Relaxed structures: Fm-3m Ir(110) on P21/c SrNb2O6(010)

8 cells of Ir(110) on 1 of SrNb2O6(010), with [001] along [100]; the film is strained by +1.6% and +0.2% in the plane and −0.2% along its normal. The learned potential PET-MAD placed the film on the substrate, for up to three pairs of terminations. DFT then relaxed up to 6 Å on each side of the interface, with the rest of the substrate held and the rest of the film rigid, and the same atoms of each slab alone.

The interface (Ir72Nb28O84Sr14), relaxed in r2SCAN+rVV10:
198
Lattice="7.6884 0 0 0.068 11.0025 0 0 0 44.8" pbc="T T F"
O 0.099 0.201 6.765
O 3.734 0.201 6.77
O 5.832 9.204 7.111
O 0.255 3.302 7.212
O 3.609 3.3 7.2
O 1.987 9.255 7.654
Nb 4.014 9.541 7.762
Nb 7.737 9.536 7.767
Nb 0.029 1.71 7.983
Nb 3.827 1.713 7.98
Sr 5.801 6.055 7.989
O 5.772 1.583 8.091
Sr 1.95 4.874 8.231
O 1.931 1.407 8.573
O 4.091 7.686 8.56
O 7.527 7.682 8.555
O 4.181 10.475 9.29
O 7.539 10.477 9.288
O 4.127 5.146 9.448
O 7.457 5.14 9.457
O 1.95 6.826 9.947
O 4.099 2.285 9.979
O 7.466 2.269 9.987
Nb 3.752 7.103 10.48
Nb 7.729 7.112 10.501
Sr 2.001 10.733 10.544
O 1.949 3.935 10.569
O 5.804 7.087 10.665
Sr 5.778 0.515 10.868
Nb 0.078 3.896 10.874
Nb 4.008 3.913 10.902
O 5.802 4.04 11.493
O 0.438 8.676 11.465
O 3.497 8.668 11.483
O 0.259 5.815 11.914
O 3.66 5.803 11.915
O 0.265 0.287 12.282
O 3.586 0.286 12.277
O 0.396 3.179 12.749
O 3.467 3.17 12.72
O 5.842 9.581 12.709
O 5.764 1.617 13.319
Sr 5.804 5.926 13.306
Nb 4.077 9.429 13.311
Nb 0.148 9.415 13.351
Nb 3.679 1.573 13.697
Nb 7.609 1.587 13.657
Sr 1.952 5.076 13.702
O 1.992 9.386 13.689
O 1.915 1.422 14.3
O 4.289 7.832 14.288
O 7.36 7.824 14.259
O 4.171 10.717 14.732
O 7.491 10.716 14.726
O 4.137 5.216 15.07
O 7.457 5.214 15.075
O 4.255 2.331 15.513
O 7.326 2.322 15.542
O 1.949 6.923 15.502
O 1.958 3.885 16.112
Nb 3.713 7.074 16.104
Nb 7.643 7.088 16.144
Sr 1.986 10.578 16.099
Sr 5.77 0.425 16.495
Nb 0.114 3.914 16.451
Nb 4.043 3.928 16.49
O 5.798 7.118 16.482
O 5.808 4.079 17.093
O 0.43 8.68 17.052
O 3.501 8.671 17.081
O 0.299 5.788 17.519
O 3.62 5.787 17.525
O 0.265 0.287 17.869
O 3.586 0.286 17.863
O 0.396 3.179 18.335
O 3.467 3.17 18.306
O 5.842 9.581 18.295
O 5.764 1.617 18.905
Sr 5.804 5.926 18.892
Nb 0.148 9.415 18.937
Nb 4.077 9.429 18.898
Nb 7.609 1.587 19.244
Nb 3.679 1.573 19.283
Sr 1.952 5.076 19.288
O 1.992 9.386 19.276
O 7.36 7.824 19.846
O 1.915 1.422 19.886
O 4.289 7.832 19.875
O 4.171 10.717 20.318
O 7.491 10.716 20.312
O 4.119 5.218 20.652
O 7.465 5.208 20.67
O 4.265 2.336 21.096
O 7.319 2.318 21.133
O 1.962 6.953 21.12
O 1.949 3.86 21.722
Nb 3.754 7.075 21.667
Nb 7.653 7.098 21.721
Sr 1.968 10.63 21.815
Sr 5.754 0.274 22.047
Nb 0.101 3.904 22.051
Nb 4.024 3.919 22.084
O 5.816 7.083 22.063
O 0.333 8.726 22.618
O 3.639 8.718 22.619
O 5.792 4.087 22.669
O 0.328 5.804 23.102
O 3.684 5.819 23.099
O 3.677 0.546 23.404
O 0.061 0.498 23.516
O 3.448 3.331 23.945
O 0.218 3.3 23.993
O 5.86 9.42 24.056
Sr 5.916 5.857 24.525
Nb 4.045 9.201 24.54
O 2.031 9.507 24.473
Nb 0.19 9.261 24.601
Sr 2.081 5.444 24.839
Nb 3.586 1.679 24.889
Nb 7.498 1.707 24.941
O 5.578 1.937 25.304
O 0.115 7.53 25.338
O 4.079 7.491 25.316
O 1.772 1.722 25.567
O 3.974 10.737 25.684
O 7.465 10.707 25.8
Ir 0.81 2.069 27.403
Ir 4.676 2.103 27.37
Ir 4.667 4.778 27.44
Ir 0.792 7.523 27.354
Ir 4.652 7.523 27.351
Ir 0.836 10.316 27.44
Ir 4.72 10.328 27.441
Ir 0.769 4.765 27.471
Ir 2.748 3.442 28.619
Ir 2.721 6.164 28.601
Ir 6.561 6.176 28.629
Ir 2.727 8.924 28.639
Ir 2.704 0.67 28.678
Ir 6.545 0.681 28.692
Ir 6.587 3.421 28.655
Ir 6.569 8.919 28.664
Ir 4.646 2.05 30.003
Ir 0.811 2.051 30.024
Ir 0.821 7.549 29.988
Ir 4.656 7.555 29.988
Ir 0.837 10.291 30.027
Ir 4.676 10.292 30.023
Ir 0.82 4.815 30.07
Ir 4.655 4.82 30.062
Ir 2.707 0.674 31.383
Ir 6.55 0.674 31.384
Ir 2.731 3.425 31.371
Ir 6.57 3.426 31.373
Ir 2.741 6.181 31.375
Ir 6.583 6.18 31.373
Ir 2.753 8.922 31.377
Ir 6.597 8.92 31.381
Ir 0.792 2.051 32.731
Ir 4.636 2.051 32.731
Ir 0.809 4.802 32.731
Ir 4.653 4.802 32.731
Ir 0.826 7.553 32.731
Ir 4.67 7.553 32.731
Ir 0.843 10.303 32.731
Ir 4.687 10.303 32.731
Ir 2.706 0.676 34.047
Ir 6.55 0.676 34.047
Ir 2.723 3.427 34.047
Ir 6.567 3.427 34.047
Ir 2.74 6.177 34.047
Ir 6.584 6.177 34.047
Ir 2.757 8.928 34.047
Ir 6.601 8.928 34.047
Ir 0.793 2.05 35.421
Ir 4.638 2.05 35.421
Ir 0.81 4.801 35.421
Ir 4.655 4.801 35.421
Ir 0.827 7.552 35.421
Ir 4.672 7.552 35.421
Ir 0.844 10.302 35.421
Ir 4.689 10.302 35.421
Ir 2.709 0.675 36.819
Ir 6.553 0.675 36.819
Ir 2.726 3.426 36.819
Ir 6.57 3.426 36.819
Ir 2.743 6.177 36.819
Ir 6.587 6.177 36.819
Ir 2.76 8.927 36.819
Ir 6.604 8.927 36.819
Ir 0.796 2.052 38.002
Ir 4.64 2.052 38.002
Ir 0.813 4.803 38.002
Ir 4.657 4.803 38.002
Ir 0.83 7.553 38.002
Ir 4.674 7.553 38.002
Ir 0.847 10.304 38.002
Ir 4.691 10.304 38.002

The strained slab of Fm-3m Ir(110) alone (Ir72), relaxed in r2SCAN+rVV10:
72
Lattice="7.6884 0 0 0.068 11.0025 0 0 0 24" pbc="T T F"
Ir 0.845 2.042 6.744
Ir 4.689 2.042 6.744
Ir 0.862 4.792 6.744
Ir 4.706 4.792 6.744
Ir 0.878 7.543 6.744
Ir 4.723 7.543 6.744
Ir 0.895 10.293 6.744
Ir 4.74 10.294 6.744
Ir 2.758 0.666 7.919
Ir 6.602 0.666 7.919
Ir 2.775 3.417 7.919
Ir 6.619 3.417 7.919
Ir 2.792 6.168 7.918
Ir 6.636 6.168 7.919
Ir 2.809 8.918 7.919
Ir 6.653 8.918 7.919
Ir 0.845 2.042 9.325
Ir 4.689 2.042 9.325
Ir 0.862 4.793 9.325
Ir 4.706 4.793 9.325
Ir 0.879 7.543 9.325
Ir 4.723 7.543 9.325
Ir 0.896 10.294 9.325
Ir 4.74 10.294 9.325
Ir 2.758 0.666 10.662
Ir 6.603 0.666 10.662
Ir 2.775 3.417 10.662
Ir 6.62 3.417 10.662
Ir 2.792 6.168 10.662
Ir 6.637 6.168 10.662
Ir 2.809 8.918 10.662
Ir 6.654 8.918 10.662
Ir 0.845 2.042 12.007
Ir 4.689 2.042 12.007
Ir 0.862 4.793 12.007
Ir 4.706 4.793 12.007
Ir 0.879 7.543 12.007
Ir 4.723 7.543 12.007
Ir 0.896 10.294 12.007
Ir 4.74 10.294 12.007
Ir 2.759 0.667 13.322
Ir 6.603 0.667 13.322
Ir 2.776 3.417 13.322
Ir 6.62 3.417 13.322
Ir 2.793 6.168 13.322
Ir 6.637 6.168 13.322
Ir 2.81 8.918 13.322
Ir 6.654 8.918 13.322
Ir 0.847 2.041 14.697
Ir 4.691 2.041 14.697
Ir 0.864 4.792 14.697
Ir 4.708 4.792 14.697
Ir 0.88 7.542 14.697
Ir 4.725 7.542 14.697
Ir 0.898 10.293 14.697
Ir 4.742 10.293 14.697
Ir 2.762 0.666 16.095
Ir 6.606 0.666 16.095
Ir 2.779 3.417 16.095
Ir 6.623 3.417 16.095
Ir 2.796 6.168 16.095
Ir 6.64 6.168 16.095
Ir 2.813 8.918 16.095
Ir 6.657 8.918 16.095
Ir 0.849 2.043 17.278
Ir 4.693 2.043 17.278
Ir 0.866 4.793 17.278
Ir 4.71 4.793 17.278
Ir 0.883 7.544 17.278
Ir 4.727 7.544 17.278
Ir 0.9 10.295 17.278
Ir 4.744 10.295 17.278
